Relaxed structures from a DFT study of these cases:
- a 2-atom Rh cluster on Si(110), with one H on each top Si atom
- a single Rh adatom on Si(110), with one H on each top Si atom
- a 3-atom Rh cluster on Si(110), with one H on each top Si atom

They can include metastable forms and reference structures, such as a clean host or a free molecule. Learned potentials proposed many of the starting structures, and made any amorphous part.

A slab (H24RhSi60, net moment 1 μB), relaxed in r2SCAN+rVV10 with the first 24 atoms held:
85
Lattice="11.531 0 0 0 10.8715 0 0 0 28.6" pbc="T T F"
H 0 0.874 2
H 3.844 0.874 2
H 7.687 0.874 2
H 1.922 3.203 2
H 5.766 3.203 2
H 9.609 3.203 2
H 0 6.31 2
H 3.844 6.31 2
H 7.687 6.31 2
H 1.922 8.639 2
H 5.766 8.639 2
H 9.609 8.639 2
Si 0 0 3.214
Si 3.844 0 3.214
Si 7.687 0 3.214
Si 1.922 4.077 3.214
Si 5.766 4.077 3.214
Si 9.609 4.077 3.214
Si 0 5.436 3.214
Si 3.844 5.436 3.214
Si 7.687 5.436 3.214
Si 1.922 9.513 3.214
Si 5.766 9.513 3.214
Si 9.609 9.513 3.214
Si 0.005 1.353 5.144
Si 3.842 1.364 5.126
Si 7.686 1.36 5.124
Si 1.917 2.724 5.144
Si 5.767 2.717 5.124
Si 9.611 2.713 5.126
Si -0.001 6.797 5.126
Si 3.845 6.794 5.129
Si 7.686 6.799 5.122
Si 1.923 8.152 5.126
Si 5.767 8.15 5.122
Si 9.608 8.155 5.129
Si 7.686 0.002 7.041
Si 5.767 4.075 7.041
Si 9.589 4.087 7.03
Si 3.846 5.426 7.043
Si 11.509 5.443 7.047
Si 7.679 5.45 7.042
Si 1.944 9.505 7.048
Si 5.774 9.498 7.042
Si 9.607 9.523 7.043
Si 3.864 10.862 7.03
Si 1.907 4.097 7.071
Si 0.015 10.851 7.07
Si 3.874 1.34 8.947
Si 11.492 1.402 8.94
Si 1.96 2.676 8.941
Si 9.578 2.737 8.946
Si 11.507 6.835 8.939
Si 1.946 8.114 8.939
Si 7.682 1.364 8.956
Si 5.771 2.713 8.956
Si 3.859 6.755 8.974
Si 7.689 6.801 8.97
Si 5.765 8.147 8.97
Si 9.595 8.193 8.973
Si 7.678 0.021 10.88
Si 5.776 4.056 10.88
Si 9.615 4.093 10.868
Si 1.856 4.186 10.874
Si 3.856 5.393 10.907
Si 7.681 5.425 10.873
Si 11.478 5.519 10.866
Si 1.976 9.43 10.866
Si 5.773 9.524 10.873
Si 9.598 9.556 10.907
Si 0.067 10.764 10.875
Si 3.839 10.855 10.869
Rh 0.957 2.04 11.048
H 3.842 0.838 12.093
H 7.655 0.9 12.088
H 5.799 3.177 12.088
H 9.611 3.239 12.093
H 3.869 6.292 12.103
H 7.666 6.297 12.088
H 11.448 6.415 12.063
H 2.005 8.534 12.063
H 5.787 8.652 12.088
H 9.585 8.658 12.103
H 0.277 0.887 12.196
H 1.645 3.191 12.195

A slab (H24RhSi60, net moment 1 μB), relaxed in r2SCAN+rVV10 with the first 24 atoms held:
85
Lattice="11.531 0 0 0 10.8715 0 0 0 28.6" pbc="T T F"
H 0 0.874 2
H 3.844 0.874 2
H 7.687 0.874 2
H 1.922 3.203 2
H 5.766 3.203 2
H 9.609 3.203 2
H 0 6.31 2
H 3.844 6.31 2
H 7.687 6.31 2
H 1.922 8.639 2
H 5.766 8.639 2
H 9.609 8.639 2
Si 0 0 3.214
Si 3.844 0 3.214
Si 7.687 0 3.214
Si 1.922 4.077 3.214
Si 5.766 4.077 3.214
Si 9.609 4.077 3.214
Si 0 5.436 3.214
Si 3.844 5.436 3.214
Si 7.687 5.436 3.214
Si 1.922 9.513 3.214
Si 5.766 9.513 3.214
Si 9.609 9.513 3.214
Si 3.841 1.349 5.149
Si 7.689 1.353 5.12
Si 11.528 1.353 5.137
Si 1.921 2.714 5.134
Si 5.766 2.703 5.099
Si 9.606 2.718 5.132
Si 0.004 6.795 5.128
Si 3.838 6.803 5.124
Si 7.692 6.806 5.131
Si 1.922 8.16 5.127
Si 5.762 8.156 5.137
Si 9.617 8.155 5.131
Si 5.772 4.118 6.955
Si 3.838 5.443 7.038
Si 11.527 5.435 7.046
Si 7.685 10.851 7.023
Si 3.85 0 7.093
Si 1.922 4.079 7.052
Si 9.607 4.08 7.053
Si 7.696 5.463 7.063
Si 1.929 9.505 7.055
Si 5.761 9.5 7.073
Si 9.607 9.498 7.062
Si 0.002 10.86 7.059
Si 5.778 2.774 8.823
Si 7.705 1.341 8.91
Si 0.014 1.357 8.973
Si 3.843 1.384 9.011
Si 1.923 2.739 8.987
Si 9.613 2.706 8.961
Si 3.843 6.761 8.986
Si 7.652 6.785 9.029
Si 11.515 6.783 8.974
Si 1.922 8.118 8.955
Si 9.591 8.143 8.998
Si 5.73 8.166 9.022
Rh 5.854 1.319 10.737
Si 5.732 4.007 10.8
Si 1.964 9.484 10.849
Si 7.767 10.768 10.786
Si 9.602 4.048 10.886
Si 1.889 4.083 10.908
Si 7.656 5.35 10.917
Si 3.837 5.379 10.901
Si 11.502 5.424 10.89
Si 9.695 9.5 10.931
Si 5.748 9.578 10.916
Si 0.065 10.858 10.882
Si 3.764 0.098 11.026
H 7.454 0.947 11.924
H 5.624 2.865 11.895
H 0.084 0.845 12.106
H 1.877 3.196 12.111
H 9.626 3.161 12.09
H 7.635 6.198 12.149
H 3.882 6.253 12.114
H 11.485 6.304 12.099
H 1.948 8.623 12.073
H 9.667 8.629 12.145
H 5.734 8.802 12.193
H 3.331 0.789 12.286

A slab (H24RhSi60, net moment 1 μB), relaxed in PBEsol with the first 24 atoms held:
85
Lattice="11.531 0 0 0 10.8715 0 0 0 28.6" pbc="T T F"
H 0 0.874 2
H 3.844 0.874 2
H 7.687 0.874 2
H 1.922 3.203 2
H 5.766 3.203 2
H 9.609 3.203 2
H 0 6.31 2
H 3.844 6.31 2
H 7.687 6.31 2
H 1.922 8.639 2
H 5.766 8.639 2
H 9.609 8.639 2
Si 0 0 3.214
Si 3.844 0 3.214
Si 7.687 0 3.214
Si 1.922 4.077 3.214
Si 5.766 4.077 3.214
Si 9.609 4.077 3.214
Si 0 5.436 3.214
Si 3.844 5.436 3.214
Si 7.687 5.436 3.214
Si 1.922 9.513 3.214
Si 5.766 9.513 3.214
Si 9.609 9.513 3.214
Si 0.005 1.353 5.142
Si 3.842 1.365 5.123
Si 7.685 1.36 5.121
Si 1.917 2.724 5.142
Si 5.768 2.717 5.121
Si 9.611 2.712 5.123
Si 3.846 6.794 5.126
Si 7.686 6.799 5.118
Si 11.529 6.798 5.122
Si 5.767 8.15 5.118
Si 1.924 8.151 5.122
Si 9.607 8.155 5.126
Si 7.685 0.001 7.035
Si 5.768 4.076 7.035
Si 9.585 4.089 7.023
Si 3.847 5.426 7.036
Si 11.505 5.445 7.041
Si 7.678 5.454 7.038
Si 1.948 9.503 7.041
Si 5.775 9.495 7.038
Si 9.606 9.523 7.036
Si 3.868 10.86 7.023
Si 1.904 4.104 7.06
Si 0.018 10.844 7.06
Si 3.874 1.342 8.935
Si 7.682 1.364 8.946
Si 11.491 1.403 8.919
Si 1.962 2.675 8.919
Si 5.771 2.713 8.946
Si 9.579 2.736 8.935
Si 11.505 6.84 8.928
Si 1.948 8.108 8.928
Si 3.86 6.75 8.968
Si 7.69 6.803 8.967
Si 5.763 8.146 8.967
Si 9.593 8.199 8.968
Si 1.855 4.181 10.848
Si 11.482 5.518 10.849
Si 1.971 9.431 10.849
Si 0.068 10.768 10.848
Si 7.671 0.022 10.868
Si 5.783 4.055 10.868
Si 9.63 4.083 10.857
Si 3.857 5.381 10.896
Si 7.693 5.415 10.861
Si 5.761 9.533 10.861
Si 9.597 9.568 10.895
Si 3.823 10.866 10.857
Rh 0.959 2.039 11.029
H 3.829 0.851 12.095
H 7.649 0.91 12.085
H 5.805 3.167 12.085
H 9.624 3.227 12.095
H 3.859 6.288 12.1
H 7.677 6.292 12.087
H 11.456 6.419 12.058
H 1.997 8.529 12.058
H 5.776 8.657 12.087
H 9.595 8.661 12.099
H 0.32 0.925 12.192
H 1.601 3.154 12.191

A slab (H24RhSi60, net moment 1 μB), relaxed in rev-vdW-DF2 with the first 24 atoms held:
85
Lattice="11.531 0 0 0 10.8715 0 0 0 28.6" pbc="T T F"
H 0 0.874 2
H 3.844 0.874 2
H 7.687 0.874 2
H 1.922 3.203 2
H 5.766 3.203 2
H 9.609 3.203 2
H 0 6.31 2
H 3.844 6.31 2
H 7.687 6.31 2
H 1.922 8.639 2
H 5.766 8.639 2
H 9.609 8.639 2
Si 0 0 3.214
Si 3.844 0 3.214
Si 7.687 0 3.214
Si 1.922 4.077 3.214
Si 5.766 4.077 3.214
Si 9.609 4.077 3.214
Si 0 5.436 3.214
Si 3.844 5.436 3.214
Si 7.687 5.436 3.214
Si 1.922 9.513 3.214
Si 5.766 9.513 3.214
Si 9.609 9.513 3.214
Si 3.842 1.362 5.137
Si 7.686 1.357 5.135
Si 5.767 2.72 5.135
Si 9.611 2.715 5.137
Si -0.001 6.794 5.137
Si 3.845 6.791 5.14
Si 7.686 6.796 5.133
Si 1.923 8.155 5.137
Si 5.767 8.153 5.133
Si 9.608 8.158 5.14
Si 0.005 1.35 5.156
Si 1.917 2.727 5.156
Si 7.685 0.006 7.063
Si 1.906 4.097 7.092
Si 5.768 4.072 7.063
Si 9.589 4.084 7.053
Si 3.847 5.427 7.064
Si 11.508 5.445 7.069
Si 7.679 5.452 7.063
Si 1.945 9.504 7.07
Si 5.774 9.497 7.064
Si 9.606 9.521 7.064
Si 0.016 10.852 7.092
Si 3.864 10.865 7.053
Si 3.872 1.337 8.982
Si 7.683 1.361 8.99
Si 11.495 1.399 8.976
Si 1.958 2.679 8.977
Si 5.77 2.716 8.99
Si 9.581 2.74 8.982
Si 3.861 6.752 9.004
Si 7.688 6.798 9.002
Si 11.506 6.834 8.969
Si 1.947 8.114 8.97
Si 5.765 8.151 9.002
Si 9.592 8.197 9.004
Si 7.676 0.024 10.927
Si 5.777 4.053 10.927
Si 9.619 4.088 10.918
Si 1.856 4.191 10.921
Si 7.683 5.428 10.918
Si 11.476 5.526 10.912
Si 1.977 9.423 10.912
Si 5.77 9.521 10.918
Si 0.067 10.758 10.922
Si 3.835 10.86 10.918
Si 3.86 5.398 10.952
Si 9.594 9.551 10.952
Rh 0.958 2.04 11.119
H 3.848 0.853 12.147
H 7.654 0.918 12.136
H 5.799 3.159 12.137
H 9.605 3.224 12.147
H 3.87 6.314 12.147
H 7.667 6.317 12.133
H 11.447 6.439 12.109
H 2.007 8.509 12.109
H 5.787 8.632 12.133
H 9.584 8.635 12.147
H 0.274 0.893 12.266
H 1.648 3.185 12.265

A slab (H24Rh2Si60), relaxed in r2SCAN+rVV10 with the first 24 atoms held:
86
Lattice="11.531 0 0 0 10.8715 0 0 0 28.6" pbc="T T F"
H 0 0.874 2
H 3.844 0.874 2
H 7.687 0.874 2
H 1.922 3.203 2
H 5.766 3.203 2
H 9.609 3.203 2
H 0 6.31 2
H 3.844 6.31 2
H 7.687 6.31 2
H 1.922 8.639 2
H 5.766 8.639 2
H 9.609 8.639 2
Si 0 0 3.214
Si 3.844 0 3.214
Si 7.687 0 3.214
Si 1.922 4.077 3.214
Si 5.766 4.077 3.214
Si 9.609 4.077 3.214
Si 0 5.436 3.214
Si 3.844 5.436 3.214
Si 7.687 5.436 3.214
Si 1.922 9.513 3.214
Si 5.766 9.513 3.214
Si 9.609 9.513 3.214
Si 0.001 1.346 5.12
Si 7.687 1.346 5.141
Si 1.929 2.695 5.086
Si 5.763 2.72 5.146
Si 9.611 2.709 5.111
Si 3.851 6.81 5.122
Si 7.675 6.803 5.126
Si 11.529 6.817 5.124
Si 1.929 8.162 5.149
Si 5.764 8.16 5.118
Si 9.599 8.152 5.128
Si 3.852 1.335 5.164
Si 1.926 4.153 6.901
Si 9.588 4.124 6.977
Si 11.526 5.47 7.047
Si 0.003 10.832 7.017
Si 5.751 4.098 7.066
Si 3.842 5.486 7.058
Si 7.676 5.46 7.054
Si 1.924 9.485 7.108
Si 5.767 9.464 7.064
Si 9.62 9.467 7.074
Si 3.849 10.839 7.111
Si 7.685 10.829 7.054
Si 1.938 2.768 8.712
Si 11.502 1.428 8.824
Si 9.559 2.732 8.836
Si 7.664 1.356 8.935
Si 3.849 1.365 9.008
Si 5.753 2.724 8.978
Si 0.073 6.75 9.044
Si 7.734 6.749 9.037
Si 3.812 6.78 9.045
Si 5.782 8.083 8.981
Si 9.665 8.126 9.039
Si 1.929 8.227 9.127
Rh 2.009 1.364 10.706
Si 1.969 3.842 10.768
Si 9.606 3.998 10.784
Si 5.785 9.494 10.834
Si 7.681 0.005 10.851
Si 11.408 0.304 10.884
Si 5.757 4.031 10.923
Si 0.027 5.263 10.93
Si 3.797 5.319 10.916
Si 9.655 9.614 10.885
Si 7.699 5.345 10.967
Si 1.888 9.717 11.035
Si 3.949 0.03 11.151
Rh 11.291 2.627 11.619
H 2.421 2.55 11.857
H 7.647 0.875 12.067
H 5.743 3.123 12.109
H 5.829 8.645 12.067
H 9.715 8.804 12.141
H 0.041 6.062 12.187
H 3.727 6.147 12.158
H 7.75 6.21 12.183
H 10.863 1.243 12.348
H 9.864 3.119 12.312
H 1.655 8.944 12.288
H 4.407 0.621 12.449

A slab (H24Rh2Si60), relaxed in r2SCAN+rVV10 with the first 24 atoms held:
86
Lattice="11.531 0 0 0 10.8715 0 0 0 28.6" pbc="T T F"
H 0 0.874 2
H 3.844 0.874 2
H 7.687 0.874 2
H 1.922 3.203 2
H 5.766 3.203 2
H 9.609 3.203 2
H 0 6.31 2
H 3.844 6.31 2
H 7.687 6.31 2
H 1.922 8.639 2
H 5.766 8.639 2
H 9.609 8.639 2
Si 0 0 3.214
Si 3.844 0 3.214
Si 7.687 0 3.214
Si 1.922 4.077 3.214
Si 5.766 4.077 3.214
Si 9.609 4.077 3.214
Si 0 5.436 3.214
Si 3.844 5.436 3.214
Si 7.687 5.436 3.214
Si 1.922 9.513 3.214
Si 5.766 9.513 3.214
Si 9.609 9.513 3.214
Si 7.69 1.347 5.144
Si 3.846 1.362 5.107
Si 11.522 1.353 5.128
Si 1.914 2.714 5.109
Si 5.771 2.719 5.118
Si 9.605 2.731 5.148
Si 3.846 6.799 5.133
Si 7.698 6.8 5.128
Si 11.525 6.802 5.129
Si 1.92 8.146 5.132
Si 5.774 8.145 5.132
Si 9.61 8.156 5.128
Si 1.892 4.118 6.981
Si 5.786 4.13 6.995
Si 3.856 10.829 6.978
Si 11.528 10.828 7.022
Si 9.612 4.112 7.071
Si 3.831 5.451 7.064
Si 7.691 5.489 7.077
Si 11.528 5.493 7.08
Si 1.931 9.486 7.065
Si 5.761 9.462 7.078
Si 9.608 9.464 7.081
Si 7.69 10.83 7.057
Si 3.885 1.402 8.791
Si 1.94 2.721 8.836
Si 5.814 2.724 8.84
Si 0.014 1.341 8.901
Si 7.716 1.357 8.938
Si 9.633 2.718 8.964
Si 3.797 6.742 9.054
Si 0.033 6.801 9.073
Si 7.642 6.791 9.067
Si 9.602 8.135 9.054
Si 1.942 8.224 9.075
Si 5.703 8.169 9.082
Si 5.747 3.97 10.809
Si 11.469 10.858 10.827
Si 7.64 0.06 10.892
Si 3.858 0.404 10.878
Si 1.865 3.801 10.894
Si 9.625 4.035 10.91
Si 0.056 5.327 10.943
Si 7.664 5.332 10.948
Si 9.536 9.561 10.939
Si 5.646 9.697 10.926
Si 3.783 5.247 10.957
Si 1.987 9.71 10.97
Rh 1.692 1.526 11.404
Rh 4.12 2.584 11.821
H 0.049 1.11 12.022
H 7.691 0.969 12.076
H 9.616 3.133 12.1
H 3.807 6.084 12.191
H 0.083 6.166 12.179
H 7.63 6.171 12.184
H 9.574 8.727 12.177
H 2.034 8.867 12.2
H 5.611 8.878 12.177
H 5.694 3.034 12.253
H 4.66 1.293 12.53
H 2.335 1.905 12.802

A slab (H24Rh2Si60), relaxed in r2SCAN+rVV10 with the first 24 atoms held:
86
Lattice="11.531 0 0 0 10.8715 0 0 0 28.6" pbc="T T F"
H 0 0.874 2
H 3.844 0.874 2
H 7.687 0.874 2
H 1.922 3.203 2
H 5.766 3.203 2
H 9.609 3.203 2
H 0 6.31 2
H 3.844 6.31 2
H 7.687 6.31 2
H 1.922 8.639 2
H 5.766 8.639 2
H 9.609 8.639 2
Si 0 0 3.214
Si 3.844 0 3.214
Si 7.687 0 3.214
Si 1.922 4.077 3.214
Si 5.766 4.077 3.214
Si 9.609 4.077 3.214
Si 0 5.436 3.214
Si 3.844 5.436 3.214
Si 7.687 5.436 3.214
Si 1.922 9.513 3.214
Si 5.766 9.513 3.214
Si 9.609 9.513 3.214
Si 7.687 1.347 5.143
Si -0.001 1.36 5.11
Si 3.854 1.354 5.125
Si 1.929 2.713 5.11
Si 5.769 2.731 5.147
Si 9.605 2.718 5.116
Si -0.001 6.799 5.133
Si 3.85 6.803 5.129
Si 7.677 6.801 5.127
Si 1.923 8.147 5.132
Si 9.602 8.145 5.132
Si 5.766 8.156 5.128
Si 1.95 4.119 6.982
Si 9.588 4.127 6.992
Si 3.847 10.827 7.016
Si 11.52 10.831 6.986
Si 5.762 4.114 7.069
Si 0.01 5.449 7.063
Si 3.846 5.495 7.08
Si 7.684 5.486 7.074
Si 1.912 9.488 7.064
Si 5.768 9.466 7.079
Si 9.617 9.461 7.08
Si 7.687 10.83 7.057
Si 11.49 1.403 8.806
Si 1.901 2.728 8.84
Si 9.559 2.727 8.841
Si 3.831 1.344 8.892
Si 7.658 1.359 8.936
Si 5.741 2.721 8.961
Si 5.775 8.13 9.047
Si 0.048 6.74 9.053
Si 3.811 6.8 9.073
Si 7.732 6.79 9.062
Si 1.902 8.223 9.073
Si 9.672 8.168 9.082
Si 9.62 3.982 10.807
Si 3.904 10.854 10.811
Si 7.732 0.058 10.888
Si 11.524 0.405 10.896
Si 1.966 3.794 10.912
Si 5.745 4.035 10.908
Si 3.778 5.322 10.943
Si 7.703 5.337 10.95
Si 5.837 9.555 10.939
Si 9.729 9.7 10.922
Si 0.052 5.257 10.961
Si 1.855 9.708 10.971
Rh 2.173 1.527 11.436
Rh 11.268 2.624 11.779
H 3.825 1.122 11.996
H 7.688 0.965 12.074
H 5.752 3.129 12.095
H 0.031 6.103 12.189
H 3.76 6.165 12.178
H 7.732 6.182 12.182
H 5.795 8.723 12.177
H 1.821 8.864 12.2
H 9.757 8.88 12.172
H 9.709 3.068 12.27
H 10.757 1.283 12.453
H 1.751 1.791 12.907

A slab (H24Rh2Si60), relaxed in r2SCAN+rVV10 with the first 24 atoms held:
86
Lattice="11.531 0 0 0 10.8715 0 0 0 28.6" pbc="T T F"
H 0 0.874 2
H 3.844 0.874 2
H 7.687 0.874 2
H 1.922 3.203 2
H 5.766 3.203 2
H 9.609 3.203 2
H 0 6.31 2
H 3.844 6.31 2
H 7.687 6.31 2
H 1.922 8.639 2
H 5.766 8.639 2
H 9.609 8.639 2
Si 0 0 3.214
Si 3.844 0 3.214
Si 7.687 0 3.214
Si 1.922 4.077 3.214
Si 5.766 4.077 3.214
Si 9.609 4.077 3.214
Si 0 5.436 3.214
Si 3.844 5.436 3.214
Si 7.687 5.436 3.214
Si 1.922 9.513 3.214
Si 5.766 9.513 3.214
Si 9.609 9.513 3.214
Si 0.009 1.381 5.088
Si 3.842 1.357 5.148
Si 7.688 1.368 5.111
Si 5.764 2.732 5.142
Si 9.611 2.73 5.119
Si 0.007 6.786 5.149
Si 3.842 6.789 5.118
Si 7.676 6.797 5.129
Si 1.929 8.14 5.123
Si 5.753 8.147 5.127
Si 9.607 8.13 5.124
Si 1.931 2.743 5.168
Si 0.004 10.794 6.903
Si 9.611 4.116 7.015
Si 9.605 9.478 7.046
Si 7.668 10.824 6.978
Si 1.929 4.112 7.12
Si 5.764 4.12 7.056
Si 0.002 5.464 7.108
Si 3.845 5.487 7.066
Si 7.699 5.482 7.075
Si 1.922 9.464 7.059
Si 5.755 9.486 7.059
Si 3.831 10.853 7.07
Si 0.016 1.31 8.714
Si 7.635 1.342 8.837
Si 9.579 2.644 8.818
Si 5.743 2.72 8.936
Si 3.828 1.358 8.982
Si 1.917 2.709 9.016
Si 7.748 6.82 9.044
Si 3.861 6.865 8.986
Si 1.892 8.172 9.049
Si 5.815 8.197 9.043
Si 9.683 8.203 9.045
Si 0.007 6.727 9.126
Rh 0.13 2.721 10.734
Si 7.688 0.075 10.784
Si 0.051 0.253 10.779
Si 3.878 5.448 10.836
Si 3.835 0.048 10.925
Si 9.508 3.761 10.877
Si 5.774 4.067 10.853
Si 7.753 5.325 10.888
Si 1.871 9.637 10.92
Si 9.641 9.685 10.935
Si 11.508 5.246 11.039
Si 5.776 9.605 10.969
Si 2.029 4.072 11.206
Rh 9.398 1.437 11.609
H 0.587 1.562 11.865
H 3.823 0.958 12.111
H 5.736 3.196 12.069
H 7.813 6.134 12.145
H 3.931 6.3 12.068
H 5.826 8.742 12.188
H 1.799 8.809 12.163
H 9.651 8.885 12.193
H 7.954 0.957 12.296
H 8.983 2.825 12.344
H 11.22 6.018 12.282
H 2.474 3.545 12.536

A slab (H24Rh2Si60), relaxed in r2SCAN+rVV10 with the first 24 atoms held:
86
Lattice="11.531 0 0 0 10.8715 0 0 0 28.6" pbc="T T F"
H 0 0.874 2
H 3.844 0.874 2
H 7.687 0.874 2
H 1.922 3.203 2
H 5.766 3.203 2
H 9.609 3.203 2
H 0 6.31 2
H 3.844 6.31 2
H 7.687 6.31 2
H 1.922 8.639 2
H 5.766 8.639 2
H 9.609 8.639 2
Si 0 0 3.214
Si 3.844 0 3.214
Si 7.687 0 3.214
Si 1.922 4.077 3.214
Si 5.766 4.077 3.214
Si 9.609 4.077 3.214
Si 0 5.436 3.214
Si 3.844 5.436 3.214
Si 7.687 5.436 3.214
Si 1.922 9.513 3.214
Si 5.766 9.513 3.214
Si 9.609 9.513 3.214
Si 7.689 1.346 5.145
Si 3.846 1.361 5.112
Si 11.521 1.356 5.123
Si 1.915 2.715 5.113
Si 5.771 2.719 5.116
Si 9.605 2.732 5.149
Si 3.845 6.798 5.135
Si 7.696 6.8 5.129
Si 11.526 6.803 5.131
Si 1.922 8.148 5.134
Si 5.772 8.147 5.135
Si 9.609 8.155 5.129
Si 1.894 4.119 6.988
Si 5.787 4.125 6.995
Si 3.856 10.835 6.992
Si 11.527 10.826 7.01
Si 9.612 4.116 7.071
Si 3.834 5.45 7.067
Si 7.69 5.489 7.079
Si 11.529 5.495 7.085
Si 1.933 9.488 7.067
Si 5.757 9.463 7.084
Si 9.608 9.464 7.081
Si 7.689 10.829 7.061
Si 3.882 1.402 8.821
Si 1.939 2.727 8.849
Si 5.815 2.728 8.847
Si 0.008 1.345 8.881
Si 7.715 1.359 8.941
Si 9.631 2.721 8.964
Si 3.798 6.74 9.059
Si 0.038 6.798 9.081
Si 7.645 6.795 9.067
Si 9.605 8.132 9.054
Si 1.943 8.223 9.077
Si 5.702 8.171 9.089
Si 5.766 3.992 10.802
Si 11.468 10.856 10.794
Si 7.64 0.06 10.894
Si 3.85 0.406 10.915
Si 1.883 3.781 10.935
Si 9.636 4.036 10.913
Si 9.537 9.561 10.942
Si 5.644 9.701 10.933
Si 0.075 5.318 10.953
Si 3.798 5.258 10.965
Si 7.682 5.343 10.951
Si 1.98 9.707 10.976
Rh 1.671 1.511 11.457
Rh 4.109 2.639 11.767
H 0.015 1.136 11.979
H 7.691 0.97 12.079
H 9.618 3.129 12.1
H 3.823 6.104 12.195
H 0.087 6.164 12.187
H 7.651 6.186 12.185
H 9.585 8.729 12.182
H 1.993 8.859 12.204
H 5.622 8.876 12.182
H 5.673 3.074 12.257
H 4.602 1.302 12.468
H 2.007 1.717 12.954

A slab (H24Rh2Si60), relaxed in PBEsol with the first 24 atoms held:
86
Lattice="11.531 0 0 0 10.8715 0 0 0 28.6" pbc="T T F"
H 0 0.874 2
H 3.844 0.874 2
H 7.687 0.874 2
H 1.922 3.203 2
H 5.766 3.203 2
H 9.609 3.203 2
H 0 6.31 2
H 3.844 6.31 2
H 7.687 6.31 2
H 1.922 8.639 2
H 5.766 8.639 2
H 9.609 8.639 2
Si 0 0 3.214
Si 3.844 0 3.214
Si 7.687 0 3.214
Si 1.922 4.077 3.214
Si 5.766 4.077 3.214
Si 9.609 4.077 3.214
Si 0 5.436 3.214
Si 3.844 5.436 3.214
Si 7.687 5.436 3.214
Si 1.922 9.513 3.214
Si 5.766 9.513 3.214
Si 9.609 9.513 3.214
Si 0.01 1.387 5.081
Si 3.842 1.357 5.145
Si 7.688 1.371 5.106
Si 5.763 2.734 5.141
Si 9.61 2.732 5.12
Si 0.007 6.785 5.147
Si 3.842 6.789 5.114
Si 7.676 6.796 5.127
Si 1.929 8.138 5.119
Si 5.753 8.146 5.125
Si 9.606 8.128 5.119
Si 1.933 2.746 5.167
Si 0.004 10.784 6.878
Si 9.611 4.116 7.016
Si 9.602 9.475 7.038
Si 7.666 10.821 6.965
Si 1.929 4.115 7.115
Si 5.763 4.125 7.051
Si 0.001 5.465 7.105
Si 3.843 5.491 7.061
Si 7.699 5.484 7.074
Si 1.924 9.461 7.054
Si 5.752 9.486 7.055
Si 3.829 10.853 7.064
Si 0.025 1.302 8.686
Si 7.631 1.339 8.823
Si 9.583 2.631 8.815
Si 5.741 2.719 8.924
Si 3.825 1.36 8.971
Si 1.917 2.712 9.007
Si 7.751 6.828 9.038
Si 3.856 6.873 8.976
Si 1.884 8.178 9.046
Si 5.813 8.198 9.039
Si 9.689 8.207 9.036
Si 0.008 6.725 9.121
Si 7.669 0.045 10.747
Rh 0.144 2.731 10.7
Si 0.043 0.274 10.766
Si 5.773 4.067 10.837
Si 3.875 5.443 10.814
Si 3.821 0.054 10.912
Si 9.513 3.775 10.857
Si 7.751 5.324 10.874
Si 1.853 9.652 10.91
Si 9.638 9.693 10.915
Si 11.508 5.241 11.024
Si 5.753 9.601 10.964
Si 2.032 4.07 11.205
Rh 9.402 1.421 11.503
H 0.642 1.62 11.845
H 3.816 0.972 12.107
H 5.731 3.195 12.066
H 7.813 6.133 12.145
H 3.928 6.294 12.061
H 5.805 8.735 12.194
H 1.787 8.823 12.167
H 9.646 8.896 12.188
H 8.019 0.945 12.283
H 9.007 2.787 12.304
H 11.216 6.008 12.283
H 2.482 3.555 12.552

A slab (H24Rh2Si60), relaxed in rev-vdW-DF2 with the first 24 atoms held:
86
Lattice="11.531 0 0 0 10.8715 0 0 0 28.6" pbc="T T F"
H 0 0.874 2
H 3.844 0.874 2
H 7.687 0.874 2
H 1.922 3.203 2
H 5.766 3.203 2
H 9.609 3.203 2
H 0 6.31 2
H 3.844 6.31 2
H 7.687 6.31 2
H 1.922 8.639 2
H 5.766 8.639 2
H 9.609 8.639 2
Si 0 0 3.214
Si 3.844 0 3.214
Si 7.687 0 3.214
Si 1.922 4.077 3.214
Si 5.766 4.077 3.214
Si 9.609 4.077 3.214
Si 0 5.436 3.214
Si 3.844 5.436 3.214
Si 7.687 5.436 3.214
Si 1.922 9.513 3.214
Si 5.766 9.513 3.214
Si 9.609 9.513 3.214
Si 0.013 1.373 5.106
Si 7.685 1.364 5.124
Si 9.612 2.728 5.125
Si 3.842 6.782 5.134
Si 7.671 6.794 5.14
Si 1.935 8.142 5.132
Si 5.748 8.15 5.14
Si 9.602 8.129 5.129
Si 3.845 1.355 5.161
Si 1.932 2.748 5.187
Si 5.765 2.739 5.155
Si 0.007 6.789 5.153
Si 0.008 10.771 6.919
Si 9.607 4.119 7.02
Si 7.658 10.817 6.998
Si 5.766 4.123 7.081
Si 0 5.472 7.116
Si 3.845 5.491 7.1
Si 7.701 5.49 7.101
Si 1.938 9.459 7.077
Si 5.75 9.469 7.094
Si 9.598 9.474 7.056
Si 3.835 10.864 7.099
Si 1.927 4.121 7.152
Si 0.001 1.302 8.74
Si 9.576 2.622 8.81
Si 7.622 1.335 8.86
Si 3.806 1.377 9.02
Si 1.857 2.702 9.042
Si 5.737 2.724 8.968
Si 0.018 6.762 9.117
Si 3.866 6.836 9.054
Si 7.774 6.803 9.098
Si 1.913 8.183 9.081
Si 5.825 8.176 9.093
Si 9.689 8.229 9.074
Si 7.71 0.074 10.823
Si 0.098 0.345 10.865
Rh 0.394 2.823 10.934
Si 9.609 3.677 10.884
Si 5.823 4.04 10.912
Si 7.835 5.268 10.937
Si 3.85 0.054 10.967
Si 3.949 5.468 10.968
Si 5.79 9.602 11.013
Si 1.874 9.656 10.959
Si 9.662 9.696 10.985
Si 11.51 5.364 11.068
Rh 9.558 1.394 11.685
H 1.233 1.664 11.727
Si 1.999 4.362 11.659
H 5.789 3.134 12.114
H 4.175 6.418 12.119
H 3.846 0.975 12.159
H 7.925 1.032 12.206
H 7.913 6.077 12.204
H 10.879 6.108 12.21
H 5.842 8.74 12.244
H 1.788 8.812 12.203
H 9.653 8.856 12.23
H 9.293 2.806 12.471
H 2.26 4.167 13.13
